Relaxed crystal structures

Pt8Ga3Ge (Pm), relaxed in r2SCAN:
{"group": "Pm", "cell": {"a": 5.608, "b": 4.052, "c": 7.931, "beta": 90.55}, "sites": [["Pt", "1a", 0, 0, 0], ["Pt", "1a", 0.1043, 0, 0.3778], ["Pt", "1a", 0.4928, 0, 0.1144], ["Pt", "1a", 0.6125, 0, 0.7403], ["Pt", "1b", 0.3096, 0.5, 0.8819], ["Pt", "1b", 0.4044, 0.5, 0.5116], ["Pt", "1b", 0.7974, 0.5, 0.2364], ["Pt", "1b", 0.9058, 0.5, 0.6105], ["Ga", "1a", 0.166, 0, 0.6959], ["Ga", "1a", 0.6569, 0, 0.4179], ["Ga", "1b", 0.2478, 0.5, 0.2042], ["Ge", "1b", 0.7509, 0.5, 0.917]]}

AgHg2GaTe4 (P-4m2), relaxed in r2SCAN:
{"group": "P-4m2", "cell": {"a": 4.534, "c": 13.091}, "sites": [["Ag", "1a", 0, 0, 0], ["Ga", "1d", 0, 0, 0.5], ["Hg", "2f", 0.5, 0.5, 0.2392], ["Te", "2g", 0, 0.5, 0.1215], ["Te", "2g", 0, 0.5, 0.6144]]}

Pt4ZnGa2Ge (P1), relaxed in r2SCAN:
{"group": "P1", "cell": {"a": 4.925, "b": 4.932, "c": 4.909, "alpha": 89.97, "beta": 89.3, "gamma": 89.35}, "sites": [["Pt", "1a", 0.14, 0.14, 0.14], ["Pt", "1a", 0.6241, 0.3471, 0.844], ["Pt", "1a", 0.8409, 0.6348, 0.3343], ["Pt", "1a", 0.3348, 0.8414, 0.629], ["Zn", "1a", 0.8263, 0.842, 0.8262], ["Ge", "1a", 0.3271, 0.6574, 0.1403], ["Ga", "1a", 0.1294, 0.3303, 0.6526], ["Ga", "1a", 0.653, 0.1443, 0.3381]]}

CuZn2GaO4 (P-3m1), relaxed in r2SCAN:
{"group": "P-3m1", "cell": {"a": 3.102, "c": 10.995}, "sites": [["Ga", "1a", 0, 0, 0], ["Cu", "1b", 0, 0, 0.5], ["Zn", "2d", "1/3", "2/3", 0.2675], ["O", "2d", "1/3", "2/3", 0.0885], ["O", "2c", 0, 0, 0.332]]}

Zn2AuGaO4 (P-3m1), relaxed in r2SCAN:
{"group": "P-3m1", "cell": {"a": 3.113, "c": 11.437}, "sites": [["Ga", "1a", 0, 0, 0], ["Au", "1b", 0, 0, 0.5], ["Zn", "2d", "1/3", "2/3", 0.257], ["O", "2d", "1/3", "2/3", 0.0849], ["O", "2c", 0, 0, 0.3175]]}

Zn2AuGaO4 (R3m), relaxed in r2SCAN:
{"group": "R3m", "cell": {"a": 3.106, "c": 34.402}, "sites": [["Au", "3a", 0, 0, 0], ["Ga", "3a", 0, 0, 0.4213], ["Zn", "3a", 0, 0, 0.8402], ["Zn", "3a", 0, 0, 0.5855], ["O", "3a", 0, 0, 0.0607], ["O", "3a", 0, 0, 0.7834], ["O", "3a", 0, 0, 0.5286], ["O", "3a", 0, 0, 0.9396]]}

Cd2AuGaO4 (P-3m1), relaxed in r2SCAN:
{"group": "P-3m1", "cell": {"a": 3.234, "c": 11.746}, "sites": [["Ga", "1a", 0, 0, 0], ["Au", "1b", 0, 0, 0.5], ["Cd", "2d", "2/3", "1/3", 0.2392], ["O", "2d", "1/3", "2/3", 0.0835], ["O", "2c", 0, 0, 0.3268]]}

Cd2AuGaO4 (P-3m1), relaxed in r2SCAN:
{"group": "P-3m1", "cell": {"a": 3.229, "c": 12.411}, "sites": [["Ga", "1a", 0, 0, 0], ["Au", "1b", 0, 0, 0.5], ["Cd", "2d", "1/3", "2/3", 0.2517], ["O", "2d", "1/3", "2/3", 0.0756], ["O", "2c", 0, 0, 0.3357]]}

Cd2AuGaO4 (P-3m1), relaxed in PBE:
{"group": "P-3m1", "cell": {"a": 3.288, "c": 11.847}, "sites": [["Ga", "1a", 0, 0, 0], ["Au", "1b", 0, 0, 0.5], ["Cd", "2d", "2/3", "1/3", 0.2407], ["O", "2d", "1/3", "2/3", 0.0839], ["O", "2c", 0, 0, 0.3272]]}

Zn2AuGaO4 (R3m), relaxed in r2SCAN:
{"group": "R3m", "cell": {"a": 3.194, "c": 33.884}, "sites": [["Au", "3a", 0, 0, 0], ["Zn", "3a", 0, 0, 0.418], ["Ga", "3a", 0, 0, 0.8387], ["Zn", "3a", 0, 0, 0.5913], ["O", "3a", 0, 0, 0.0587], ["O", "3a", 0, 0, 0.7875], ["O", "3a", 0, 0, 0.5274], ["O", "3a", 0, 0, 0.936]]}

Zn2AuGaO4 (R-3m), relaxed in r2SCAN:
{"group": "R-3m", "cell": {"a": 3.11, "c": 34.346}, "sites": [["Ga", "3a", 0, 0, 0], ["Au", "3b", 0, 0, 0.5], ["Zn", "6c", 0, 0, 0.2477], ["O", "6c", 0, 0, 0.305], ["O", "6c", 0, 0, 0.4392]]}

Hg2AuGaO4 (P2/m), relaxed in r2SCAN:
{"group": "P2/m", "cell": {"a": 6.304, "b": 3.08, "c": 7.595, "beta": 126.14}, "sites": [["Ga", "1a", 0, 0, 0], ["Hg", "1e", 0.5, 0.5, 0], ["Au", "1c", 0, 0, 0.5], ["Hg", "1g", 0.5, 0, 0.5], ["O", "2n", 0.2518, 0.5, 0.0834], ["O", "2m", 0.1085, 0, 0.2991]]}

Hg2AuGaO4 (P2/m), relaxed in r2SCAN:
{"group": "P2/m", "cell": {"a": 6.557, "b": 3.018, "c": 7.408, "beta": 125.04}, "sites": [["Ga", "1a", 0, 0, 0], ["Au", "1e", 0.5, 0.5, 0], ["Hg", "1c", 0, 0, 0.5], ["Hg", "1g", 0.5, 0, 0.5], ["O", "2n", 0.2339, 0.5, 0.0646], ["O", "2m", 0.1314, 0, 0.3188]]}

AgCd2GaO4 (P-3m1), relaxed in r2SCAN:
{"group": "P-3m1", "cell": {"a": 3.221, "c": 12.503}, "sites": [["Ga", "1a", 0, 0, 0], ["Ag", "1b", 0, 0, 0.5], ["Cd", "2d", "1/3", "2/3", 0.2504], ["O", "2d", "1/3", "2/3", 0.0749], ["O", "2c", 0, 0, 0.3338]]}

Cd2AuGaO4 (C2/m), relaxed in r2SCAN:
{"group": "C2/m", "cell": {"a": 10.091, "b": 3.1, "c": 6.808, "beta": 98.17}, "sites": [["Ga", "2a", 0, 0, 0], ["Au", "2c", 0, 0, 0.5], ["Cd", "4i", 0.7592, 0, 0.2284], ["O", "4i", 0.3836, 0, 0.0729], ["O", "4i", 0.1085, 0, 0.2727]]}

CuHg2GaO4 (P2/m), relaxed in r2SCAN:
{"group": "P2/m", "cell": {"a": 6.297, "b": 2.991, "c": 7.366, "beta": 121.09}, "sites": [["Ga", "1a", 0, 0, 0], ["Cu", "1e", 0.5, 0.5, 0], ["Hg", "1c", 0, 0, 0.5], ["Hg", "1g", 0.5, 0, 0.5], ["O", "2n", 0.2318, 0.5, 0.0392], ["O", "2m", 0.1369, 0, 0.3135]]}

Zn2AuGaO4 (P3m1), relaxed in r2SCAN:
{"group": "P3m1", "cell": {"a": 3.136, "c": 11.581}, "sites": [["Au", "1a", 0, 0, 0], ["O", "1a", 0, 0, 0.1754], ["Zn", "1c", "2/3", "1/3", 0.2463], ["O", "1c", "2/3", "1/3", 0.4075], ["Zn", "1a", 0, 0, 0.4858], ["O", "1b", "1/3", "2/3", 0.5951], ["Ga", "1b", "1/3", "2/3", 0.7447], ["O", "1a", 0, 0, 0.8098]]}

AgHg2GaO4 (P2/m), relaxed in r2SCAN:
{"group": "P2/m", "cell": {"a": 6.591, "b": 2.997, "c": 7.501, "beta": 125.96}, "sites": [["Ga", "1a", 0, 0, 0], ["Ag", "1e", 0.5, 0.5, 0], ["Hg", "1c", 0, 0, 0.5], ["Hg", "1g", 0.5, 0, 0.5], ["O", "2n", 0.2373, 0.5, 0.0724], ["O", "2m", 0.1278, 0, 0.3204]]}
